Relaxed structures: P21/m Bi2In4S9(001) on F-43m AlSb(110)

2 cells of Bi2In4S9(001) on 3 of AlSb(110), with [010] along [1-1-2]; the film is strained by −3.8% and −4.0% in the plane and +3.6% along its normal. The learned potential PET-MAD placed the film on the substrate, for up to three pairs of terminations. DFT then relaxed up to 6 Å on each side of the interface, with the rest of the substrate held and the rest of the film rigid, and the same atoms of each slab alone.

The interface (33 Al, 16 Bi, 32 In, 72 S and 33 Sb atoms), relaxed in r2SCAN+rVV10:
186
Lattice="4.3594 6.1652 0 -8.7189 6.1652 0 0 0 71.68" pbc="T T F"
Sb -2.184 1.735 7.523
Sb -6.543 7.9 7.523
Sb -2.184 7.9 7.523
Al -0.007 0.486 8.333
Al -4.366 6.652 8.333
Al -0.007 6.652 8.333
Al -2.177 3.056 9.851
Al -6.537 9.221 9.851
Al -2.177 9.221 9.851
Sb -4.357 4.606 9.989
Sb 0.002 4.606 9.989
Sb -4.357 10.772 9.989
Al -0.001 0.021 12.149
Sb -2.178 1.57 12.103
Al -4.36 6.186 12.149
Al -0.001 6.186 12.149
Sb -6.538 7.736 12.103
Sb -2.178 7.736 12.103
Al -2.18 3.083 14.306
Al 2.18 3.083 14.306
Sb -4.359 4.624 14.306
Sb 0 4.624 14.306
Al -2.18 9.248 14.306
Sb -4.359 10.789 14.306
Al 0 0 16.485
Sb -2.18 1.541 16.485
Al -4.359 6.165 16.485
Al 0 6.165 16.485
Sb -6.539 7.707 16.485
Sb -2.18 7.707 16.485
Al -2.18 3.083 18.665
Al 2.18 3.083 18.665
Sb -4.359 4.624 18.665
Sb 0 4.624 18.665
Al -2.18 9.248 18.665
Sb -4.359 10.789 18.665
Al 0 0 20.845
Sb -2.18 1.541 20.845
Al -4.359 6.165 20.845
Al 0 6.165 20.845
Sb -6.539 7.707 20.845
Sb -2.18 7.707 20.845
Al -2.18 3.083 23.025
Al 2.18 3.083 23.025
Sb -4.359 4.624 23.025
Sb 0 4.624 23.025
Al -2.18 9.248 23.025
Sb -4.359 10.789 23.025
Al -4.351 6.2 25.157
Al -0.006 6.166 25.181
Al 4.341 6.162 25.228
Sb -6.537 7.704 25.242
Sb -2.18 7.736 25.201
Sb 2.168 7.695 25.175
Sb 0.004 4.534 27.275
Sb -4.345 4.665 27.294
Al -2.176 9.363 27.32
Al -2.214 3.044 27.353
Al -6.514 9.254 27.434
Sb -4.388 10.855 27.478
Al 0.073 6.171 29.315
Sb -2.148 7.66 29.31
Al -4.25 6.047 29.565
Sb -6.542 7.544 29.594
Sb -2.313 1.771 29.654
Al 4.139 6.283 29.656
S -0.193 4.976 31.261
Bi -3.294 4.549 31.746
S -4.395 11.39 31.695
S -6.547 8.505 31.918
Bi -1.093 7.71 32.109
In 1.935 5.028 32.562
S -3.528 7.059 32.714
S -5.682 4.099 32.835
In 0.22 1.283 32.967
S 2.067 7.647 33.006
S -2.6 4.165 34.937
S -0.714 7.079 34.973
S 2.06 4.799 35.072
In -3.33 6.77 35.254
S 0.254 1.918 35.39
In -1.142 9.848 35.373
S -5.783 6.21 35.489
S -3.645 9.338 35.458
Bi 2.024 7.48 35.612
Bi -0.471 4.665 36.31
In -6.832 6.941 37.556
In -4.652 10.024 37.556
S -2.512 6.204 37.662
S -0.332 9.287 37.662
S 1.905 3.078 38.4
S 4.084 6.16 38.4
S -1.492 3.193 39.315
In -3.597 4.658 39.338
S 0.687 6.276 39.315
In -1.418 7.741 39.338
S -5.645 6.131 39.701
S -3.465 9.214 39.701
In -5.7 8.465 40.795
In -3.52 11.548 40.795
Bi -0.205 4.611 41.187
Bi 1.974 7.693 41.187
S -2.361 6.089 41.286
S -0.181 9.172 41.286
S 0.682 1.625 41.713
S 2.862 4.708 41.713
S -4.774 7.826 43.132
S -2.595 10.908 43.132
S -1.734 3.36 43.555
S 0.446 6.442 43.555
Bi -3.889 4.85 43.661
Bi -1.71 7.933 43.661
In -7.111 7.155 44.046
In -4.931 10.238 44.046
S 1.56 3.323 45.151
S 3.739 6.405 45.151
In -0.49 4.79 45.504
S -2.594 6.257 45.528
In 1.69 7.872 45.504
S -0.414 9.339 45.528
S -5.992 6.376 46.435
S -3.812 9.458 46.435
S -1.585 3.252 47.183
S 0.595 6.334 47.183
In -5.964 8.667 47.296
In -3.784 11.75 47.296
Bi -3.922 4.878 49.05
Bi -1.742 7.961 49.05
S 1.762 3.182 49.413
S 3.941 6.264 49.413
In -0.7 2.61 49.467
In 1.48 5.692 49.467
S -4.315 7.468 49.468
S -2.135 10.551 49.468
S -1.137 5.242 49.928
S 1.043 8.324 49.928
S -3.912 4.888 51.7
S -1.732 7.971 51.7
S -0.732 2.655 52.15
S 1.448 5.738 52.15
S -6.809 6.946 52.207
In -4.345 7.515 52.154
S -4.629 10.028 52.207
In -2.165 10.598 52.154
Bi -1.124 5.241 52.577
Bi 1.056 8.323 52.577
In 0.935 1.45 54.336
In 3.114 4.532 54.336
S -3.464 6.878 54.441
S -1.285 9.961 54.441
S 0.952 3.752 55.179
S 3.132 6.834 55.179
S -2.445 3.867 56.094
In -4.55 5.332 56.118
S -0.265 6.949 56.094
In -2.37 8.414 56.118
S -6.597 6.805 56.48
S -4.418 9.888 56.48
In 2.066 2.974 57.575
In 4.246 6.056 57.575
Bi -1.158 5.284 57.967
Bi 1.022 8.367 57.967
S -3.314 6.763 58.066
S -1.134 9.846 58.066
S -0.271 2.299 58.492
S 1.909 5.381 58.492
S -5.688 8.54 60.027
S -3.509 11.623 60.027
S -2.734 4.021 60.294
S -0.554 7.104 60.294
Bi -4.829 5.462 60.443
Bi -2.65 8.545 60.443
In 0.696 1.737 60.821
In 2.876 4.82 60.821
S 0.397 4.168 61.404
S 2.576 7.251 61.404
S -3.559 6.829 62.369
S -1.379 9.911 62.369
In -1.843 4.969 62.531
In 0.336 8.051 62.531
In -0.907 1.086 63.769
In 1.272 4.169 63.769
S -7.285 7.864 63.774
S -5.106 10.947 63.774
S -2.444 3.047 64.206
S -0.264 6.13 64.206

The strained slab of P21/m Bi2In4S9(001) alone (16 Bi, 32 In and 72 S atoms), relaxed in r2SCAN+rVV10:
120
Lattice="4.3594 6.1652 0 -8.7189 6.1652 0 0 0 46.08" pbc="T T F"
S -6.393 8.208 6.894
S -4.215 11.293 6.891
Bi -2.992 4.209 7.379
Bi -0.812 7.291 7.38
S -3.368 6.865 7.666
S -1.188 9.948 7.666
In 0.333 1.161 7.854
In 2.514 4.243 7.854
S -0.06 4.571 8.009
S 2.119 7.654 8.011
S -2.9 4.22 9.931
S -0.72 7.302 9.931
S 0.298 1.899 10.348
S 2.478 4.982 10.348
In -3.393 6.834 10.31
In -1.213 9.917 10.31
S -5.848 6.249 10.376
S -3.668 9.331 10.375
Bi -0.11 4.519 10.643
Bi 2.07 7.601 10.643
In -6.831 6.943 12.502
In -4.651 10.026 12.502
S -2.511 6.207 12.607
S -0.331 9.289 12.607
S 1.905 3.08 13.345
S 4.085 6.162 13.345
S -1.491 3.195 14.26
In -3.596 4.66 14.284
S 0.688 6.278 14.26
In -1.417 7.743 14.284
S -5.644 6.133 14.646
S -3.464 9.216 14.646
In -5.699 8.467 15.741
In -3.519 11.55 15.741
Bi -0.204 4.613 16.132
Bi 1.975 7.696 16.132
S -2.36 6.092 16.232
S -0.181 9.174 16.232
S 0.683 1.627 16.658
S 2.863 4.71 16.658
S -4.774 7.828 18.078
S -2.594 10.911 18.078
S -1.733 3.362 18.5
S 0.447 6.444 18.5
Bi -3.888 4.853 18.606
Bi -1.709 7.935 18.606
In -7.11 7.157 18.992
In -4.93 10.24 18.992
S 1.561 3.325 20.097
S 3.74 6.408 20.097
In -0.489 4.792 20.45
In 1.691 7.874 20.45
S -2.593 6.259 20.474
S -0.413 9.341 20.474
S -5.991 6.378 21.381
S -3.811 9.46 21.381
S -1.584 3.254 22.129
S 0.596 6.336 22.129
In -5.963 8.669 22.242
In -3.783 11.752 22.242
Bi -3.921 4.881 23.995
Bi -1.741 7.963 23.995
In -0.699 2.612 24.412
S 1.762 3.184 24.358
In 1.481 5.694 24.412
S 3.942 6.267 24.358
S -4.314 7.471 24.413
S -2.134 10.553 24.413
S -1.136 5.244 24.874
S 1.044 8.326 24.874
S -3.911 4.891 26.645
S -1.731 7.973 26.645
S -0.731 2.658 27.095
S 1.449 5.74 27.095
In -4.344 7.517 27.099
In -2.164 10.6 27.099
S -6.808 6.948 27.152
S -4.628 10.031 27.152
Bi -1.123 5.243 27.522
Bi 1.057 8.326 27.522
In 0.936 1.452 29.281
In 3.115 4.534 29.281
S -3.463 6.88 29.387
S -1.284 9.963 29.387
S 0.953 3.754 30.125
S 3.132 6.836 30.125
S -2.444 3.869 31.04
S -0.264 6.952 31.04
In -4.549 5.334 31.063
In -2.369 8.417 31.063
S -6.596 6.807 31.426
S -4.417 9.89 31.426
In 2.067 2.976 32.52
In 4.247 6.059 32.52
Bi -1.157 5.287 32.912
Bi 1.023 8.369 32.912
S -3.313 6.765 33.011
S -1.133 9.848 33.011
S -0.27 2.301 33.438
S 1.91 5.383 33.438
S -5.688 8.543 34.972
S -3.508 11.625 34.972
S -2.733 4.024 35.24
S -0.553 7.106 35.24
Bi -4.829 5.464 35.389
Bi -2.649 8.547 35.389
In 0.697 1.739 35.766
In 2.877 4.822 35.766
S 0.397 4.17 36.35
S 2.577 7.253 36.35
S -3.558 6.831 37.314
S -1.378 9.913 37.314
In -1.843 4.971 37.477
In 0.337 8.054 37.477
In -0.907 1.089 38.714
In 1.273 4.171 38.714
S -7.285 7.867 38.719
S -5.105 10.949 38.719
S -2.443 3.05 39.151
S -0.263 6.132 39.151

The interface (33 Al, 16 Bi, 32 In, 72 S and 33 Sb atoms), relaxed in r2SCAN+rVV10:
186
Lattice="4.3594 6.1652 0 -8.7189 6.1652 0 0 0 71.68" pbc="T T F"
Sb -2.184 1.735 7.759
Sb -6.543 7.9 7.759
Sb -2.184 7.9 7.759
Al -0.007 0.486 8.569
Al -4.366 6.652 8.569
Al -0.007 6.652 8.569
Al -2.177 3.056 10.087
Al -6.537 9.221 10.087
Al -2.177 9.221 10.087
Sb -4.357 4.606 10.226
Sb 0.002 4.606 10.226
Sb -4.357 10.772 10.226
Sb -2.178 1.57 12.34
Sb -6.538 7.736 12.34
Sb -2.178 7.736 12.34
Al -0.001 0.021 12.385
Al -4.36 6.186 12.385
Al -0.001 6.186 12.385
Al -2.18 3.083 14.542
Al 2.18 3.083 14.542
Sb -4.359 4.624 14.542
Sb 0 4.624 14.542
Al -2.18 9.248 14.542
Sb -4.359 10.789 14.542
Al 0 0 16.722
Sb -2.18 1.541 16.722
Al -4.359 6.165 16.722
Al 0 6.165 16.722
Sb -6.539 7.707 16.722
Sb -2.18 7.707 16.722
Al -2.18 3.083 18.902
Al 2.18 3.083 18.902
Sb -4.359 4.624 18.902
Sb 0 4.624 18.902
Al -2.18 9.248 18.902
Sb -4.359 10.789 18.902
Al 0 0 21.081
Sb -2.18 1.541 21.081
Al -4.359 6.165 21.081
Al 0 6.165 21.081
Sb -6.539 7.707 21.081
Sb -2.18 7.707 21.081
Al -2.18 3.083 23.261
Al 2.18 3.083 23.261
Sb -4.359 4.624 23.261
Sb 0 4.624 23.261
Al -2.18 9.248 23.261
Sb -4.359 10.789 23.261
Al -4.344 6.213 25.382
Sb 2.176 7.634 25.38
Sb -6.523 7.716 25.435
Sb -2.167 7.736 25.449
Al -0.012 6.121 25.463
Al -4.341 12.314 25.491
Al -2.214 2.991 27.529
Sb 0.027 4.426 27.537
Sb -4.293 4.601 27.472
Al -2.231 9.484 27.486
Al -6.422 9.184 27.658
Sb -4.416 10.953 27.814
Sb -2.125 7.63 29.33
Al -4.309 6.079 29.64
Al -0.05 5.977 29.651
Sb 2 7.697 29.738
Sb -6.363 7.679 29.82
Al 0.007 0.339 30.014
S -1.771 8.425 31.638
S -3.814 5.275 31.687
In -3.489 2.709 32.049
In -0.997 5.581 32.138
S -0.077 0.098 32.26
S 1.791 3.711 32.406
Bi -4.84 8.317 32.718
Bi -6.586 4.891 33.163
S -1.66 3.641 33.646
S 0.581 6.915 33.711
In 0.445 2.3 34.141
In 2.587 5.347 34.22
S -6.133 7.046 34.584
S -4.018 9.98 34.707
S -2.804 6.865 35.07
S -5 3.834 35.242
S -0.738 0.826 35.782
S 1.275 3.963 35.829
In -2.77 4.608 35.892
In -0.69 7.644 35.915
Bi -7.101 5.305 37.72
Bi -4.921 8.388 37.72
In -1.604 1.409 38.137
S -1.885 3.919 38.083
In 0.576 4.491 38.137
S -4.528 5.798 38.138
S 0.294 7.002 38.083
S -2.348 8.88 38.138
S 1.013 1.859 38.598
S 3.193 4.942 38.598
S -7.111 5.295 40.369
S -4.931 8.378 40.369
S -1.572 1.363 40.82
S 0.608 4.445 40.82
In -4.498 5.751 40.824
In -2.318 8.834 40.824
S -4.214 3.238 40.877
S -2.034 6.32 40.877
Bi 1 1.86 41.246
Bi 3.179 4.943 41.246
In -3.238 2.569 43.006
In -1.058 5.651 43.006
S -5.378 6.388 43.111
S -3.199 9.471 43.111
S -1.076 3.349 43.849
S 1.104 6.432 43.849
In -6.472 4.852 44.788
S -8.577 6.317 44.764
In -4.293 7.934 44.788
S -6.398 9.399 44.764
S -4.425 3.378 45.15
S -2.245 6.461 45.15
In -2.19 4.127 46.245
In -0.011 7.21 46.245
Bi 1.034 1.816 46.636
Bi 3.214 4.899 46.636
S -5.529 6.503 46.736
S -3.349 9.585 46.736
S -2.033 1.72 47.162
S 0.147 4.802 47.162
S -3.116 4.767 48.581
S -0.936 7.849 48.581
S -8.336 6.15 49.004
S -6.157 9.233 49.004
Bi -6.18 4.659 49.11
Bi -4.001 7.742 49.11
In -2.959 2.355 49.496
In -0.779 5.437 49.496
S -0.731 3.104 50.601
S 1.449 6.187 50.601
S -5.296 6.336 50.978
In -7.4 7.803 50.954
S -3.116 9.418 50.978
In -5.221 10.886 50.954
S -4.078 3.134 51.885
S -1.898 6.217 51.885
S -8.485 6.258 52.633
S -6.305 9.341 52.633
In -1.926 3.925 52.746
In 0.254 7.008 52.746
Bi -6.148 4.631 54.499
Bi -3.968 7.714 54.499
In -0.651 0.735 54.916
S -0.933 3.245 54.862
In 1.529 3.817 54.916
S -3.575 5.124 54.917
S 1.247 6.328 54.862
S -1.395 8.206 54.917
S -6.753 7.351 55.378
S -4.574 10.434 55.378
S -6.158 4.621 57.149
S -3.978 7.704 57.149
S -0.619 0.689 57.599
S 1.56 3.772 57.599
In -3.545 5.077 57.603
In -1.365 8.16 57.603
S -3.261 2.564 57.656
S -1.082 5.647 57.656
Bi -6.766 7.351 58.026
Bi -4.587 10.434 58.026
In -2.977 2.376 60.142
In -0.797 5.459 60.142
S -3.681 5.169 60.203
S -1.501 8.252 60.203
S -0.54 2.963 60.576
S -7.445 5.522 60.647
S 1.64 6.046 60.576
S -5.266 8.605 60.647
In -5.547 4.178 61.872
In -3.368 7.261 61.872
Bi -7.058 7.555 62.345
Bi -4.878 10.638 62.345
S -3.555 2.774 62.812
S -1.375 5.856 62.812
In -1.047 3.314 63.061
In 1.133 6.397 63.061
S -5.122 6.188 63.447
S -2.942 9.27 63.447
S -0.884 0.891 63.944
S 1.296 3.973 63.944

The strained slab of P21/m Bi2In4S9(001) alone (16 Bi, 32 In and 72 S atoms), relaxed in r2SCAN+rVV10:
120
Lattice="4.3594 6.1652 0 -8.7189 6.1652 0 0 0 46.08" pbc="T T F"
S -4.272 5.605 6.96
S -2.092 8.688 6.961
S -0.047 0.308 7.461
S 2.132 3.39 7.461
In -4.121 3.186 7.833
In -1.941 6.269 7.833
S -1.619 3.729 8.117
S 0.561 6.812 8.114
Bi -6.829 5.103 8.566
Bi -4.65 8.186 8.566
In 0.371 2.324 9.031
In 2.551 5.406 9.03
S -4.647 3.555 10.32
S -2.466 6.639 10.32
S -6.439 7.14 10.257
S -4.26 10.222 10.256
S -1.485 1.323 10.702
S 0.696 4.407 10.702
In -2.212 4.146 10.773
In -0.031 7.227 10.772
Bi -7.124 5.322 12.888
Bi -4.944 8.404 12.888
In -1.627 1.425 13.305
S -1.909 3.935 13.252
In 0.553 4.508 13.305
S -4.551 5.814 13.306
S 0.271 7.018 13.252
S -2.371 8.896 13.306
S 0.99 1.876 13.767
S 3.169 4.958 13.767
S -7.134 5.311 15.538
S -4.954 8.394 15.538
S -1.595 1.379 15.989
S -4.237 3.254 16.046
S 0.585 4.462 15.989
In -4.521 5.767 15.992
S -2.058 6.337 16.046
In -2.341 8.85 15.992
Bi 0.977 1.876 16.415
Bi 3.156 4.959 16.415
In -3.261 2.585 18.175
In -1.082 5.668 18.175
S -5.402 6.404 18.28
S -3.222 9.487 18.28
S -1.099 3.366 19.018
S 1.081 6.448 19.018
S 0.118 0.168 19.933
S 2.298 3.25 19.933
In -6.496 4.868 19.957
In -4.316 7.951 19.957
S -4.448 3.395 20.319
S -2.269 6.478 20.319
In -2.214 4.144 21.414
In -0.034 7.226 21.414
Bi 1.011 1.833 21.805
Bi 3.191 4.915 21.805
S -5.552 6.519 21.904
S -3.372 9.602 21.904
S -2.056 1.736 22.331
S 0.124 4.819 22.331
S -3.139 4.783 23.75
S -0.959 7.866 23.75
S -8.359 6.167 24.173
S -6.18 9.249 24.173
Bi -6.204 4.676 24.279
Bi -4.024 7.758 24.279
In -2.982 2.371 24.665
In -0.802 5.454 24.665
S -0.754 3.121 25.77
S 1.426 6.203 25.77
S -5.319 6.352 26.147
In -7.424 7.819 26.122
S -3.139 9.435 26.147
In -5.244 10.902 26.122
S -4.101 3.151 27.053
S -1.922 6.233 27.053
S -8.508 6.275 27.802
S -6.328 9.357 27.802
In -1.949 3.942 27.914
In 0.231 7.024 27.914
Bi -6.171 4.648 29.668
Bi -3.991 7.73 29.668
S -0.956 3.262 30.031
S 1.224 6.344 30.031
In -0.674 0.751 30.085
In 1.506 3.834 30.085
S -3.598 5.14 30.086
S -1.418 8.223 30.086
S -6.776 7.367 30.547
S -4.597 10.45 30.547
S -6.181 4.638 32.318
S -4.001 7.72 32.318
S -0.642 0.706 32.768
S -3.284 2.58 32.825
S 1.537 3.788 32.768
In -3.568 5.094 32.772
S -1.105 5.663 32.825
In -1.389 8.176 32.772
Bi -6.79 7.368 33.195
Bi -4.61 10.45 33.195
In -3 2.393 35.31
In -0.821 5.475 35.31
S -3.704 5.186 35.371
S -1.524 8.268 35.371
S -0.563 2.979 35.745
S 1.616 6.062 35.745
S -7.469 5.539 35.815
S -5.289 8.621 35.815
In -5.571 4.194 37.041
In -3.391 7.277 37.041
Bi -7.081 7.572 37.514
Bi -4.902 10.654 37.514
S -3.578 2.79 37.981
S -1.398 5.873 37.981
In -1.07 3.33 38.229
In 1.109 6.413 38.229
S -5.145 6.204 38.616
S -2.965 9.287 38.616
S -0.907 0.907 39.112
S 1.273 3.99 39.112

The interface (33 Al, 16 Bi, 32 In, 72 S and 33 Sb atoms), relaxed in r2SCAN+rVV10:
186
Lattice="4.3594 6.1652 0 -8.7189 6.1652 0 0 0 76.8" pbc="T T F"
Sb -2.184 1.735 7.261
Sb -6.543 7.9 7.261
Sb -2.184 7.9 7.261
Al -0.007 0.486 8.071
Al -4.366 6.652 8.071
Al -0.007 6.652 8.071
Al -2.177 3.056 9.589
Al -6.537 9.221 9.589
Al -2.177 9.221 9.589
Sb -4.357 4.606 9.727
Sb 0.002 4.606 9.727
Sb -4.357 10.772 9.727
Sb -2.178 1.57 11.842
Sb -6.538 7.736 11.842
Sb -2.178 7.736 11.842
Al -0.001 0.021 11.887
Al -4.36 6.186 11.887
Al -0.001 6.186 11.887
Al -2.18 3.083 14.044
Al 2.18 3.083 14.044
Sb -4.359 4.624 14.044
Sb 0 4.624 14.044
Al -2.18 9.248 14.044
Sb -4.359 10.789 14.044
Al 0 0 16.224
Sb -2.18 1.541 16.224
Al -4.359 6.165 16.224
Al 0 6.165 16.224
Sb -6.539 7.707 16.224
Sb -2.18 7.707 16.224
Al -2.18 3.083 18.403
Al 2.18 3.083 18.403
Sb -4.359 4.624 18.403
Sb 0 4.624 18.403
Al -2.18 9.248 18.403
Sb -4.359 10.789 18.403
Al 0 0 20.583
Sb -2.18 1.541 20.583
Al -4.359 6.165 20.583
Al 0 6.165 20.583
Sb -6.539 7.707 20.583
Sb -2.18 7.707 20.583
Al -2.18 3.083 22.763
Al 2.18 3.083 22.763
Sb -4.359 4.624 22.763
Sb 0 4.624 22.763
Al -2.18 9.248 22.763
Sb -4.359 10.789 22.763
Al 0.002 0.016 24.925
Al 0.016 6.16 24.919
Sb -2.165 7.701 24.909
Sb -2.18 1.566 24.968
Al -4.345 6.157 24.957
Sb -6.517 7.709 24.955
Sb 0.042 4.518 27.046
Al -2.133 9.284 27.037
Sb -4.352 10.764 27.088
Al -2.209 3.075 27.191
Sb -4.341 4.678 27.19
Al -6.495 9.142 27.22
Al 0.061 6.601 28.615
Al 0.131 0.437 28.801
Al -4.397 6.335 29.32
Sb -2.14 7.867 29.253
Sb -2.121 1.664 29.485
Sb -6.507 7.958 29.615
S -4.45 5.438 31.529
Bi -0.127 8.927 31.845
Bi -1.897 5.848 32.134
S -2.492 8.269 32.758
S 0.733 8.632 34.247
S -1.452 5.285 34.512
In -1.624 7.845 35.362
S -4.175 7.248 35.499
S -1.978 10.411 35.49
In -3.825 4.725 35.605
S -0.615 7.111 37.529
S -2.694 3.919 37.601
In -4.977 7.847 37.701
In -2.806 10.951 37.701
S -7.188 7.114 38.419
S -5.006 10.181 38.397
S 0.394 4.09 39.329
In -1.674 5.552 39.258
S 2.569 7.155 39.333
In 0.48 8.598 39.289
S -3.748 6.989 39.724
S -1.571 10.083 39.718
In -6.03 6.293 40.786
In -3.85 9.376 40.786
Bi -0.536 2.438 41.178
Bi 1.644 5.521 41.178
S -2.691 3.917 41.277
S -0.512 7 41.277
S -6.188 8.7 41.704
S -4.008 11.783 41.704
S -5.105 5.654 43.123
S -2.925 8.736 43.123
S 0.116 4.27 43.546
S 2.296 7.353 43.546
Bi -2.04 5.761 43.652
Bi 0.14 8.843 43.652
In -5.261 8.065 44.037
In -3.082 11.148 44.037
S -7.49 7.316 45.142
S -5.31 10.398 45.142
In -0.82 2.617 45.495
S -2.924 4.085 45.519
In 1.36 5.7 45.495
S -0.745 7.167 45.519
S -4.142 7.286 46.426
S -1.963 10.368 46.426
S 0.264 4.162 47.174
S 2.444 7.244 47.174
In -6.294 6.495 47.287
In -4.115 9.578 47.287
Bi -2.073 5.789 49.041
Bi 0.107 8.871 49.041
S -7.288 7.175 49.404
S -5.108 10.257 49.404
In 1.15 3.52 49.458
S -4.645 5.296 49.459
In 3.329 6.603 49.458
S -2.466 8.379 49.459
S -1.467 3.069 49.919
S 0.713 6.152 49.919
S -2.063 5.799 51.691
S 0.117 8.881 51.691
S 1.118 3.566 52.141
In -4.675 5.343 52.145
S 3.298 6.648 52.141
In -2.495 8.425 52.145
S -4.959 7.856 52.198
S -2.779 10.939 52.198
Bi -1.454 3.069 52.568
Bi 0.726 6.151 52.568
In -5.935 8.525 54.327
In -3.755 11.608 54.327
S -3.795 4.706 54.432
S -1.615 7.788 54.432
S 0.622 1.579 55.17
S 2.801 4.662 55.17
S -0.596 4.777 56.085
In -2.701 6.242 56.109
S 1.584 7.86 56.085
In -0.521 9.325 56.109
S -4.748 7.715 56.471
S -2.568 10.798 56.471
In -6.983 6.967 57.566
In -4.803 10.049 57.566
Bi -1.488 3.112 57.958
Bi 0.691 6.195 57.958
S -3.644 4.591 58.057
S -1.465 7.674 58.057
S 1.579 3.209 58.483
S 3.758 6.292 58.483
S -6.058 6.327 59.903
S -3.878 9.41 59.903
S -0.837 4.944 60.325
S 1.343 8.026 60.325
Bi -2.993 6.434 60.431
Bi -0.813 9.517 60.431
In -6.214 8.739 60.817
In -4.035 11.822 60.817
S 0.277 1.824 61.922
S 2.456 4.907 61.922
In -1.798 3.305 62.315
S -3.883 4.762 62.268
In 0.382 6.388 62.315
S -1.703 7.845 62.268
S -5.02 7.893 63.205
S -2.84 10.976 63.205
In -7.207 7.127 63.947
In -5.027 10.209 63.947
S -0.729 4.859 64.014
S 1.451 7.941 64.014
S 0.653 1.562 66.129
In 0.307 4.12 66.128
S 2.833 4.644 66.129
In 2.487 7.203 66.128
S -2.053 3.479 67.191
S 0.127 6.562 67.191
S 1.11 3.554 69.231
S 3.29 6.637 69.231
Bi -1.363 2.991 69.56
Bi 0.816 6.074 69.56

The strained slab of P21/m Bi2In4S9(001) alone (16 Bi, 32 In and 72 S atoms), relaxed in r2SCAN+rVV10:
120
Lattice="4.3594 6.1652 0 -8.7189 6.1652 0 0 0 51.2" pbc="T T F"
Bi -2.116 5.866 6.846
Bi 0.064 8.949 6.846
S -4.599 5.311 7.098
S -2.419 8.393 7.099
S -1.432 5.386 9.207
S 0.747 8.469 9.208
In -3.783 4.735 10.302
S -4.128 7.289 10.274
In -1.603 7.818 10.302
S -1.947 10.372 10.274
S -2.725 3.981 12.384
S -0.545 7.063 12.384
In -4.937 7.86 12.494
In -2.757 10.942 12.494
S -7.145 7.109 13.193
S -4.966 10.193 13.193
S 0.421 4.087 14.135
In -1.66 5.536 14.096
S 2.601 7.17 14.134
In 0.52 8.619 14.096
S -3.722 7.002 14.525
S -1.542 10.085 14.525
In -5.999 6.299 15.591
In -3.819 9.382 15.591
Bi -0.504 2.445 15.983
Bi 1.675 5.527 15.983
S -2.66 3.923 16.082
S -0.481 7.006 16.082
S -6.156 8.707 16.509
S -3.977 11.789 16.509
S -5.074 5.66 17.928
S -2.894 8.742 17.928
S 0.147 4.276 18.351
S 2.327 7.359 18.351
Bi -2.009 5.767 18.457
Bi 0.171 8.849 18.457
In -5.23 8.071 18.842
In -3.051 11.154 18.842
S -7.458 7.322 19.948
S -5.279 10.404 19.948
In -0.789 2.623 20.3
S -2.893 4.09 20.325
In 1.391 5.706 20.3
S -0.714 7.173 20.325
S -4.111 7.292 21.232
S -1.931 10.374 21.232
S 0.296 4.168 21.979
S 2.475 7.25 21.979
In -6.263 6.501 22.092
In -4.083 9.584 22.092
Bi -2.041 5.795 23.846
Bi 0.138 8.877 23.846
S -7.257 7.181 24.209
S -5.077 10.263 24.209
In 1.181 3.526 24.263
S -4.614 5.302 24.264
In 3.36 6.609 24.263
S -2.434 8.385 24.264
S -1.436 3.075 24.725
S 0.744 6.158 24.725
S -2.032 5.805 26.496
S 0.148 8.887 26.496
S 1.149 3.572 26.946
In -4.644 5.349 26.95
S 3.329 6.654 26.946
In -2.464 8.431 26.95
S -4.928 7.862 27.003
S -2.748 10.945 27.003
Bi -1.423 3.075 27.373
Bi 0.757 6.157 27.373
In -5.904 8.531 29.132
In -3.724 11.614 29.132
S -3.764 4.712 29.238
S -1.584 7.795 29.238
S 0.653 1.585 29.975
S 2.832 4.668 29.975
S -0.565 4.783 30.89
In -2.67 6.248 30.914
S 1.615 7.866 30.89
In -0.49 9.331 30.914
S -4.717 7.721 31.276
S -2.537 10.804 31.276
In -6.952 6.973 32.371
In -4.772 10.055 32.371
Bi -1.457 3.118 32.763
Bi 0.723 6.201 32.763
S -3.613 4.597 32.862
S -1.433 7.68 32.862
S 1.61 3.215 33.289
S 3.79 6.298 33.289
S -6.026 6.333 34.708
S -3.847 9.416 34.708
S -0.806 4.95 35.13
S 1.374 8.032 35.13
Bi -2.961 6.441 35.236
Bi -0.782 9.523 35.236
In -6.183 8.745 35.622
In -4.003 11.828 35.622
S 0.308 1.83 36.727
S 2.487 4.913 36.727
In -1.767 3.311 37.12
S -3.852 4.768 37.073
In 0.413 6.394 37.12
S -1.672 7.851 37.073
S -4.989 7.899 38.01
S -2.809 10.982 38.01
S -0.698 4.865 38.819
In -7.176 7.133 38.752
S 1.482 7.947 38.819
In -4.996 10.215 38.752
S 0.685 1.568 40.934
In 0.338 4.126 40.933
S 2.864 4.65 40.934
In 2.518 7.209 40.933
S -2.021 3.485 41.996
S 0.158 6.568 41.996
S 1.141 3.56 44.037
S 3.321 6.643 44.037
Bi -1.332 2.997 44.365
Bi 0.847 6.08 44.365
